Computed properties of CuGeSb (P213)

This crystal was modelled from AuSnSb (P213; itself a constructed crystal) by replacing Sn by Ge, then replacing Au by Cu.

Method
Our DFT code relaxed the cell in r2SCAN, with our DFT code's soft PAW datasets, plane waves to 500 eV, Gaussian smearing of 0.1 eV. A copy was also relaxed with the hybrid HSE06 (our DFT code), PBEsol (our DFT code) and the machine-learned potential PET-OMAD-S.

Computing times, on virtual CPUs of a shared AMD EPYC server
Method | k-points | One run
r2SCAN (our DFT code) | 6×6×6 | 92 s on 1 CPU
PBEsol (our DFT code) | 6×6×6 | 58 s on 1 CPU
TPSS (VASP) | 6×6×6 | not given
HSE06 (our DFT code) | 6×6×6 | 62 s on 12 CPUs
HISS (our DFT code) | 6×6×6 | 90 s on 12 CPUs
PET-OMAD-S | n/a | under 1 s on 1 CPU
One run is the wall time to compute the 12-atom cell from scratch, at fixed geometry with those k-points, plus any analysis of its bands, orbitals and charges, which differs between methods.

HSE06 tends to make a metal's bands too wide and its moments too large, so a GGA is often nearer to measurement. The density of states is a broadened average over interpolated bands, and can be 20% or more from the value at the Fermi level itself.

Structure
The crystal is cubic (P213). Its primitive cell in extended XYZ format, in Å:
12
Lattice="6.171 0 0 0 6.171 0 0 0 6.171" pbc="T T T"
Ge 2.343 2.343 2.343
Ge 0.743 3.828 5.428
Ge 5.428 0.743 3.828
Ge 3.828 5.428 0.743
Sb 3.915 3.915 3.915
Sb 5.342 2.256 0.829
Sb 0.829 5.342 2.256
Sb 2.256 0.829 5.342
Cu 6.089 6.089 6.089
Cu 3.168 0.082 3.003
Cu 3.003 3.168 0.082
Cu 0.082 3.003 3.168

Stability
At 0 K, r2SCAN finds no imaginary vibration at the zone centre, though the hybrid HISS in our DFT code finds a vibration that is very soft or unstable. In r2SCAN it is unstable against its elements.

Properties
Property | r2SCAN | HSE06 | PBEsol | PET-OMAD-S
Formation energy (eV/atom) | 0.221 | 0.219 | 0.124 | 0.119
Volume per atom (Å³) | 19.58 | 19.66 | 19.07 | 19.04
Bulk modulus (GPa) | n/a | n/a | 86 | 84
Density of states within 0.4 eV of E_F (states/eV per atom) | 0.41 | 0.36 | 0.43 | n/a
Highest phonon at Γ (cm⁻¹) | 204 | 205 | 215 | 214

It has no band gap in r2SCAN. It has none in HSE06 or HISS either.